Relaxed structures: Cmc21 Si2N2O(110) on Cmcm Ta3N5(001)

3 cells of Si2N2O(110) on 4 of Ta3N5(001), with [1-10] along [1-10]; the film is strained by +4.9% and −0.4% in the plane and −2.0% along its normal. The learned potential PET-MAD placed the film on the substrate, for up to three pairs of terminations. DFT then relaxed up to 6 Å on each side of the interface, with the rest of the substrate held and the rest of the film rigid, and the same atoms of each slab alone.

The interface (148 N, 24 O, 48 Si and 60 Ta atoms), relaxed in r2SCAN+rVV10:
280
Lattice="-1.937 5.1202 0 -13.5591 -5.1202 0 0 0 56" pbc="T T F"
N -11.625 -3.101 6.621
N -9.688 2.02 6.621
N -5.814 2.02 6.621
N -1.94 2.02 6.621
Ta -13.562 -3.659 6.887
Ta -11.625 1.461 6.887
Ta -7.751 1.461 6.887
Ta -3.877 1.461 6.887
N -11.624 -0.303 7.343
N -7.75 -0.303 7.343
N -3.876 -0.303 7.343
N -1.939 4.817 7.343
Ta -11.623 -1.88 8.447
Ta -7.749 -1.88 8.447
Ta -5.812 3.241 8.447
Ta -1.938 3.241 8.447
N -13.56 -2.613 8.556
N -9.686 -2.613 8.556
N -7.749 2.507 8.556
N -3.875 2.507 8.556
N -11.621 -0.463 9.954
N -7.747 -0.463 9.954
N -3.873 -0.463 9.954
N -1.935 4.658 9.954
N -11.623 -3.133 10.358
N -9.686 1.987 10.358
N -5.812 1.987 10.358
N -1.938 1.987 10.358
Ta -13.557 -3.74 10.556
Ta -11.62 1.381 10.556
Ta -7.745 1.38 10.556
Ta -3.872 1.381 10.556
Ta -11.622 -1.369 11.768
Ta -7.748 -1.369 11.768
Ta -3.874 -1.369 11.768
Ta -1.937 3.752 11.768
N -13.559 -1.963 11.908
N -9.685 -1.963 11.908
N -5.811 -1.963 11.908
N -3.874 3.158 11.908
N -13.559 -4.639 12.376
N -11.622 0.482 12.376
N -7.748 0.482 12.376
N -3.874 0.482 12.376
Ta -13.559 -3.104 13.719
Ta -9.685 -3.104 13.719
N -11.622 -2.426 13.719
N -7.748 -2.426 13.719
Ta -7.748 2.016 13.719
Ta -3.874 2.016 13.719
N -5.811 2.694 13.719
N -1.937 2.694 13.719
N -13.559 -4.639 15.063
N -11.622 0.482 15.063
N -7.748 0.482 15.063
N -3.874 0.482 15.063
N -13.559 -1.963 15.531
N -9.685 -1.963 15.531
N -5.811 -1.963 15.531
N -3.874 3.158 15.531
Ta -11.622 -1.369 15.671
Ta -7.748 -1.369 15.671
Ta -3.874 -1.369 15.671
Ta -1.937 3.752 15.671
Ta -13.559 -3.752 16.904
Ta -11.622 1.368 16.904
Ta -7.748 1.368 16.904
Ta -3.874 1.368 16.904
N -11.622 -3.158 17.044
N -9.685 1.963 17.044
N -5.811 1.963 17.044
N -1.937 1.963 17.044
N -11.622 -0.482 17.512
N -7.748 -0.482 17.512
N -3.874 -0.482 17.512
N -1.937 4.639 17.512
N -13.559 -2.694 18.855
N -9.685 -2.694 18.855
Ta -11.622 -2.016 18.855
Ta -7.748 -2.016 18.855
N -7.748 2.426 18.855
N -3.874 2.426 18.855
Ta -5.811 3.104 18.855
Ta -1.937 3.104 18.855
N -11.622 -0.482 20.199
N -7.748 -0.482 20.199
N -3.874 -0.482 20.199
N -1.937 4.639 20.199
N -11.622 -3.158 20.667
N -9.685 1.963 20.667
N -5.811 1.963 20.667
N -1.937 1.963 20.667
Ta -13.559 -3.752 20.807
Ta -11.622 1.368 20.807
Ta -7.748 1.368 20.807
Ta -3.874 1.368 20.807
Ta -11.622 -1.369 22.04
Ta -7.748 -1.369 22.04
Ta -3.874 -1.369 22.04
Ta -1.937 3.752 22.04
N -13.559 -1.963 22.18
N -9.685 -1.963 22.18
N -5.811 -1.963 22.18
N -3.874 3.158 22.18
N -13.559 -4.639 22.648
N -11.622 0.482 22.648
N -7.748 0.482 22.648
N -3.874 0.482 22.648
Ta -13.559 -3.104 23.991
Ta -9.685 -3.104 23.991
N -11.622 -2.426 23.991
N -7.748 -2.426 23.991
Ta -7.748 2.016 23.991
Ta -3.874 2.016 23.991
N -5.811 2.694 23.991
N -1.937 2.694 23.991
N -13.559 -4.639 25.335
N -11.622 0.482 25.335
N -7.748 0.482 25.335
N -3.874 0.482 25.335
N -13.559 -1.963 25.803
N -9.685 -1.963 25.803
N -5.811 -1.963 25.803
N -3.874 3.158 25.803
Ta -11.622 -1.369 25.943
Ta -7.748 -1.369 25.943
Ta -3.874 -1.369 25.943
Ta -1.937 3.752 25.943
Ta -13.504 -3.745 27.171
Ta -11.618 1.406 27.169
Ta -7.805 1.394 27.154
Ta -3.866 1.388 27.151
N -11.607 -3.123 27.306
N -1.931 1.942 27.333
N -9.697 1.974 27.341
N -5.836 1.999 27.384
N -15.178 -0.49 27.665
N -11.661 -0.466 27.79
N -7.801 -0.46 27.751
N -3.887 -0.45 27.846
N -3.867 2.356 29.052
Ta -1.931 3.171 29.111
N -9.75 -2.728 29.208
N -13.547 -2.606 29.194
Ta -11.675 -1.869 29.17
N -7.794 2.636 29.198
Ta -5.753 3.15 29.163
Ta -7.864 -1.772 29.322
N -2.64 4.802 29.854
N -7.892 -0.32 30.474
N -11.397 -0.645 30.603
N -3.426 -0.584 30.832
Ta -3.804 1.317 30.77
Ta -7.655 1.534 30.836
N -5.73 1.774 30.786
Ta -13.907 -4.043 30.895
Ta -11.664 1.17 30.876
N -2.062 2.193 30.952
N -11.87 -3.908 31.07
N -9.787 2.058 31.165
Si -2.728 -0.59 32.475
N -7.667 2.77 32.525
N -1.088 -0.157 32.562
Si -7.418 -2.391 32.726
Si -11.716 -3.836 32.796
N -10.048 -3.634 32.849
O -3.638 0.837 32.971
O -12.721 -2.607 33.225
O -8.131 -1.004 33.228
N -5.002 3.152 33.505
N -14.031 -0.165 33.712
N -9.512 1.431 33.889
Si -6.677 2.752 33.904
Si -2.158 4.608 33.988
Si -3.779 2.072 34.15
Si -12.859 -1.327 34.258
Si -8.293 0.274 34.261
Si -11.134 1.079 34.25
N -6.781 1.098 34.508
N -2.311 2.902 34.492
N -11.327 -0.615 34.604
O -5.288 -1.227 34.968
O -0.835 0.516 35.126
O -9.848 -3.013 35.348
Si -5.67 0.263 35.551
N -4.277 1.297 35.621
Si -1.21 2.04 35.59
N -13.385 -2.08 35.71
Si -10.215 -1.451 35.667
N -8.808 -0.464 35.724
N -6.429 0.135 37.112
N -1.951 1.879 37.139
Si -12.695 -1.73 37.242
N -11 -1.525 37.18
Si -8.147 -0.029 37.237
Si -3.648 1.681 37.209
O -13.427 -0.369 37.749
O -8.907 1.338 37.749
O -4.387 3.045 37.749
N -12.958 -3.111 38.27
N -8.439 -1.404 38.27
N -3.919 0.303 38.27
Si -10.094 -1.757 38.613
Si -5.574 -0.05 38.613
Si -1.054 1.656 38.613
Si -11.736 -4.24 38.787
Si -7.216 -2.533 38.787
Si -2.696 -0.827 38.787
N -10.261 -3.41 39.13
N -5.741 -1.704 39.13
N -1.222 0.003 39.13
O -10.732 -0.653 39.647
O -6.213 1.054 39.647
O -1.693 2.76 39.647
Si -11.085 0.861 40.175
Si -6.565 2.568 40.175
Si -2.046 4.275 40.175
N -14.207 0.149 40.26
N -9.688 1.855 40.26
N -5.168 3.562 40.26
N -11.842 0.722 41.713
N -7.323 2.428 41.713
N -2.803 4.135 41.713
Si -13.549 0.548 41.799
Si -9.029 2.255 41.799
Si -4.509 3.962 41.799
O -12.355 -3.203 42.323
O -7.835 -1.496 42.323
O -3.315 0.211 42.323
N -13.823 -0.824 42.843
N -9.303 0.882 42.843
N -4.784 2.589 42.843
Si -10.959 0.529 43.186
Si -6.439 2.236 43.186
Si -1.919 3.943 43.186
Si -12.6 -1.954 43.361
Si -8.081 -0.247 43.361
Si -3.561 1.46 43.361
N -11.126 -1.124 43.704
N -6.606 0.583 43.704
N -2.087 2.289 43.704
O -9.66 -3.487 44.221
O -5.141 -1.78 44.221
O -0.621 -0.074 44.221
Si -10.007 -1.974 44.742
Si -5.487 -0.267 44.742
Si -0.968 1.44 44.742
N -13.121 -2.704 44.827
N -8.602 -0.997 44.827
N -4.082 0.709 44.827
N -10.759 -2.12 46.285
N -6.239 -0.413 46.285
N -1.719 1.294 46.285
Si -12.471 -2.298 46.371
Si -7.952 -0.592 46.371
Si -3.432 1.115 46.371
O -13.207 -0.907 46.833
O -8.687 0.8 46.833
O -4.167 2.506 46.833
N -12.744 -3.667 47.432
N -8.225 -1.96 47.432
N -3.705 -0.253 47.432
Si -9.874 -2.352 47.745
Si -5.354 -0.645 47.745
Si -0.834 1.062 47.745
Si -13.481 0.273 47.99
Si -8.962 1.98 47.99
Si -4.442 3.687 47.99
N -11.986 1.109 48.245
N -7.466 2.816 48.245
N -2.946 4.523 48.245
O -10.636 -1.316 48.812
O -6.116 0.391 48.812
O -1.596 2.098 48.812
Si -10.671 0.288 48.921
Si -6.151 1.995 48.921
Si -1.632 3.701 48.921
N -13.946 -0.518 49.384
N -9.427 1.189 49.384
N -4.907 2.895 49.384

The strained slab of Cmc21 Si2N2O(110) alone (48 N, 24 O and 48 Si atoms), relaxed in r2SCAN+rVV10:
120
Lattice="-1.937 5.1202 0 -13.5591 -5.1202 0 0 0 30.24" pbc="T T F"
N -10.143 -3.729 6.731
N -5.624 -2.023 6.731
N -1.104 -0.316 6.731
Si -11.675 -3.886 7.175
Si -7.155 -2.179 7.175
Si -2.635 -0.472 7.175
O -12.713 -2.665 7.293
O -8.193 -0.958 7.293
O -3.674 0.749 7.293
N -14.049 -0.257 7.846
N -9.529 1.45 7.846
N -5.009 3.156 7.846
Si -11.207 1.096 8.119
Si -6.687 2.803 8.119
Si -2.167 4.51 8.119
Si -12.821 -1.383 8.358
Si -8.302 0.324 8.358
Si -3.782 2.031 8.358
N -11.323 -0.591 8.665
N -6.804 1.115 8.665
N -2.284 2.822 8.665
O -9.826 -2.962 9.287
O -5.306 -1.256 9.287
O -0.787 0.451 9.287
Si -10.213 -1.433 9.735
Si -5.694 0.274 9.735
Si -1.174 1.98 9.735
N -13.333 -2.135 9.819
N -8.813 -0.428 9.819
N -4.293 1.279 9.819
N -10.972 -1.556 11.278
N -6.452 0.15 11.278
N -1.932 1.857 11.278
Si -12.674 -1.744 11.365
Si -8.154 -0.038 11.365
Si -3.635 1.669 11.365
O -13.418 -0.381 11.882
O -8.898 1.326 11.882
O -4.379 3.032 11.882
N -12.95 -3.123 12.403
N -8.43 -1.416 12.403
N -3.91 0.29 12.403
Si -10.085 -1.769 12.746
Si -5.565 -0.063 12.746
Si -1.046 1.644 12.746
Si -11.727 -4.252 12.92
Si -7.207 -2.546 12.92
Si -2.687 -0.839 12.92
N -10.252 -3.423 13.263
N -5.733 -1.716 13.263
N -1.213 -0.009 13.263
O -10.724 -0.665 13.78
O -6.204 1.041 13.78
O -1.684 2.748 13.78
Si -11.076 0.849 14.307
Si -6.557 2.556 14.307
Si -2.037 4.263 14.307
N -14.199 0.136 14.393
N -9.679 1.843 14.393
N -5.159 3.55 14.393
N -11.834 0.709 15.846
N -7.314 2.416 15.846
N -2.794 4.123 15.846
Si -13.54 0.536 15.932
Si -9.02 2.243 15.932
Si -4.5 3.95 15.932
O -12.346 -3.215 16.456
O -7.826 -1.508 16.456
O -3.307 0.199 16.456
N -13.815 -0.837 16.976
N -9.295 0.87 16.976
N -4.775 2.577 16.976
Si -10.95 0.517 17.319
Si -6.43 2.224 17.319
Si -1.911 3.93 17.319
Si -12.592 -1.966 17.494
Si -8.072 -0.259 17.494
Si -3.552 1.447 17.494
N -11.117 -1.136 17.837
N -6.598 0.57 17.837
N -2.078 2.277 17.837
O -9.652 -3.499 18.354
O -5.132 -1.793 18.354
O -0.612 -0.086 18.354
Si -9.998 -1.986 18.875
Si -5.479 -0.279 18.875
Si -0.959 1.427 18.875
N -13.113 -2.716 18.959
N -8.593 -1.01 18.959
N -4.073 0.697 18.959
N -10.75 -2.132 20.418
N -6.231 -0.425 20.418
N -1.711 1.282 20.418
Si -12.463 -2.311 20.504
Si -7.943 -0.604 20.504
Si -3.423 1.103 20.504
O -13.198 -0.919 20.966
O -8.678 0.787 20.966
O -4.159 2.494 20.966
N -12.736 -3.679 21.565
N -8.216 -1.972 21.565
N -3.696 -0.265 21.565
Si -9.865 -2.364 21.878
Si -5.345 -0.658 21.878
Si -0.826 1.049 21.878
Si -13.473 0.261 22.123
Si -8.953 1.968 22.123
Si -4.433 3.674 22.123
N -11.977 1.097 22.378
N -7.458 2.804 22.378
N -2.938 4.511 22.378
O -10.627 -1.328 22.945
O -6.107 0.379 22.945
O -1.587 2.085 22.945
Si -10.662 0.276 23.054
Si -6.143 1.982 23.054
Si -1.623 3.689 23.054
N -13.938 -0.53 23.517
N -9.418 1.176 23.517
N -4.898 2.883 23.517
